Relaxed point defects in Ti2GeSi3 (Pmmn)

Each is one defect in a periodic cell, named by the atoms that it adds and removes. Nearby atoms may have rearranged, and its site needn't be the most stable one. Unless it was free, the lattice is the bulk crystal's, which may come from another functional.

One interstitial B atom (BGe16Si48Ti32), relaxed in r2SCAN with the lattice free:
97
Lattice="-7.1109 0.0001 13.8445 -14.2218 -7.2091 13.8446 28.4436 -0.0001 -27.6891" pbc="T T T"
Si 22.233 -2.647 -20.725
Ti 20.449 -2.685 -18.774
Si 22.233 -0.889 -18.206
Ge 18.678 -2.699 -16.528
Ti 16.9 -4.503 -15.863
Ti 16.899 -0.896 -15.867
Ti 20.455 -0.896 -15.863
Si 15.122 -4.498 -13.872
Si 16.899 -2.694 -13.88
Si 15.122 -0.893 -13.877
Si 18.68 -0.897 -13.879
Ti 15.122 -2.681 -11.886
Ge 13.34 -4.465 -11.232
Ge 13.334 -0.873 -11.221
Ge 16.91 -0.873 -11.221
Si 9.842 -2.75 -9.56
Si 13.291 -2.648 -9.56
Si 9.798 -6.304 -9.513
Ti 11.577 -4.494 -8.91
Ti 11.556 -0.904 -8.91
Ti 15.122 -0.897 -8.908
Si 8.011 -6.304 -6.925
Si 9.8 -4.518 -6.927
Si 13.336 -4.454 -6.916
Si 8.011 -2.751 -6.88
Si 11.567 -2.699 -6.926
Si 9.797 -0.945 -6.916
Si 13.334 -0.881 -6.927
Ti 6.227 -6.304 -4.949
Ti 9.795 -6.304 -4.949
Ti 6.228 -2.714 -4.929
Ti 9.795 -2.714 -4.929
Si 8.011 -4.51 -4.361
Si 11.577 -4.506 -4.365
Si 8.011 -0.908 -4.36
Si 11.557 -0.893 -4.365
Ge 4.454 -6.304 -2.686
Ge 8.011 -6.304 -2.682
Ge 4.456 -2.699 -2.684
Ge 8.011 -2.705 -2.682
Ti 2.677 -4.503 -2.023
Ti 6.233 -4.503 -2.018
Ti 2.679 -0.896 -2.018
Ti 6.235 -0.896 -2.023
Si 2.683 -6.304 -0.032
Si 6.238 -6.304 -0.027
Si 0.9 -4.506 -0.032
Si 4.458 -4.501 -0.034
Si 2.677 -2.704 -0.035
Si 6.234 -2.694 -0.035
Si 0.9 -0.901 -0.028
Si 4.454 -0.897 -0.034
Ti 0.9 -6.304 1.961
Ti 4.479 -6.304 1.96
Ti 0.9 -2.718 1.959
Ti 4.456 -2.699 1.953
Ge -0.887 -4.526 2.623
Ge 2.688 -4.526 2.623
Ge -0.882 -0.933 2.613
Ge 2.682 -0.933 2.613
Si -4.368 -6.304 4.274
Si -0.887 -6.304 4.332
Si -0.931 -2.75 4.285
Si -4.38 -2.648 4.285
Ti -2.666 -4.494 4.935
Ti 0.9 -4.502 4.937
Ti 0.9 -1.149 4.938
Ti -2.645 -0.904 4.935
Si -6.211 -6.304 6.893
Si -2.673 -6.304 6.906
Si -4.425 -4.454 6.928
Si -0.888 -4.518 6.917
Si -2.655 -2.699 6.919
Si -4.422 -0.881 6.917
Si -0.885 -0.945 6.928
Ti -7.975 -6.304 8.857
Ti -4.447 -6.304 8.857
Ti -4.427 -2.684 8.916
Si -6.211 -4.491 9.485
Si -2.665 -4.506 9.479
Si -2.645 -0.893 9.479
Ge -9.764 -6.304 11.158
Ge -6.211 -6.304 11.158
Ge -6.211 -2.694 11.163
Ti -7.987 -4.503 11.822
Si -11.549 -6.304 13.818
Si -7.994 -6.304 13.812
Si -9.768 -4.501 13.811
Si -7.987 -2.704 13.809
Ti -13.322 -6.304 15.814
Ti -9.79 -6.304 15.805
Ti -9.766 -2.699 15.797
Ge -11.539 -4.465 16.457
Si -15.165 -6.304 18.118
B -13.322 -6.304 18.708
Ti -13.322 -4.249 18.782
Si -16.859 -6.304 20.75

One interstitial Al atom (AlGe16Si48Ti32), relaxed in r2SCAN with the lattice free:
97
Lattice="-7.1367 0 13.9246 -14.2733 -7.1992 13.9246 28.5466 0 -27.8492" pbc="T T T"
Ti 20.516 -2.719 -18.892
Si 22.302 -0.919 -18.314
Ge 18.737 -2.72 -16.635
Ti 16.952 -0.884 -15.985
Ti 16.952 -4.52 -15.901
Ti 20.52 -0.92 -15.947
Si 14.898 -4.52 -14.052
Si 16.952 -2.458 -14.053
Si 15.143 -0.894 -13.944
Si 18.76 -0.894 -13.944
Ti 15.169 -2.727 -11.963
Ge 13.383 -0.92 -11.25
Ge 13.372 -4.52 -11.233
Ge 16.952 -0.952 -11.182
Si 9.815 -6.311 -9.558
Si 9.815 -2.728 -9.558
Si 13.384 -2.718 -9.561
Ti 11.602 -4.52 -8.943
Ti 11.617 -0.936 -8.93
Ti 15.15 -0.904 -8.93
Si 8.031 -6.316 -6.956
Si 9.815 -4.52 -6.958
Si 8.031 -2.724 -6.956
Si 11.599 -2.724 -6.956
Si 9.815 -0.929 -6.944
Si 13.383 -0.92 -6.948
Ti 6.251 -6.32 -4.967
Ti 9.815 -6.317 -4.973
Ti 6.251 -2.719 -4.967
Ti 9.815 -2.723 -4.973
Si 8.035 -4.52 -4.391
Si 11.595 -4.52 -4.391
Si 8.029 -0.922 -4.39
Si 11.601 -0.922 -4.39
Ge 4.462 -6.319 -2.71
Ge 8.03 -6.319 -2.71
Ge 4.462 -2.72 -2.71
Ge 8.03 -2.72 -2.71
Ti 6.21 -4.52 -2.062
Ti 2.678 -0.956 -2.06
Ti 2.678 -4.52 -2.017
Ti 6.247 -0.92 -2.022
Si 2.678 -6.308 -0.013
Si 6.217 -6.349 -0.022
Si 0.913 -4.52 -0.014
Si 4.444 -4.52 -0.014
Si 2.678 -2.731 -0.013
Si 6.217 -2.69 -0.022
Si 0.87 -0.947 -0.019
Si 4.487 -0.947 -0.019
Ti 0.902 -6.324 1.989
Ti 4.455 -6.324 1.989
Ti 0.902 -2.715 1.989
Ti 4.455 -2.715 1.989
Ge -0.878 -4.52 2.691
Ge 2.678 -4.52 2.679
Ge -0.89 -0.92 2.674
Ge 2.678 -0.888 2.743
Si -0.891 -6.321 4.363
Si -0.891 -2.718 4.363
Si -4.458 -6.391 4.619
Si -4.458 -2.648 4.619
Ti -2.648 -4.52 5.042
Ti 0.891 -4.52 4.982
Ti -2.656 -0.904 4.995
Ti 0.876 -0.936 4.995
Si -6.252 -6.325 6.991
Si -2.664 -6.325 6.991
Si -4.458 -4.52 7.007
Si -0.877 -4.52 6.983
Si -6.252 -2.714 6.991
Si -2.664 -2.714 6.991
Si -4.458 -0.911 6.981
Si -0.89 -0.92 6.976
Ti -8.031 -6.32 8.957
Ti -4.458 -6.326 8.95
Ti -4.458 -2.714 8.95
Si -6.241 -4.52 9.536
Si -2.675 -4.52 9.536
Si -2.672 -0.919 9.535
Ge -9.81 -6.319 11.214
Ge -6.241 -6.319 11.215
Ge -6.241 -2.72 11.215
Ti -7.989 -4.52 11.863
Si -11.595 -6.581 13.797
Si -9.541 -4.52 13.798
Si -7.997 -6.349 13.903
Si -7.997 -2.691 13.903
Al -11.595 -4.52 14.821
Ti -13.377 -6.312 15.887
Ti -9.812 -6.312 15.887
Ti -9.812 -2.727 15.887
Ge -11.595 -4.52 17.09
Si -15.162 -6.321 18.288
Ti -13.405 -4.52 18.967
Si -16.947 -6.316 20.893
Si -15.176 -4.52 20.907
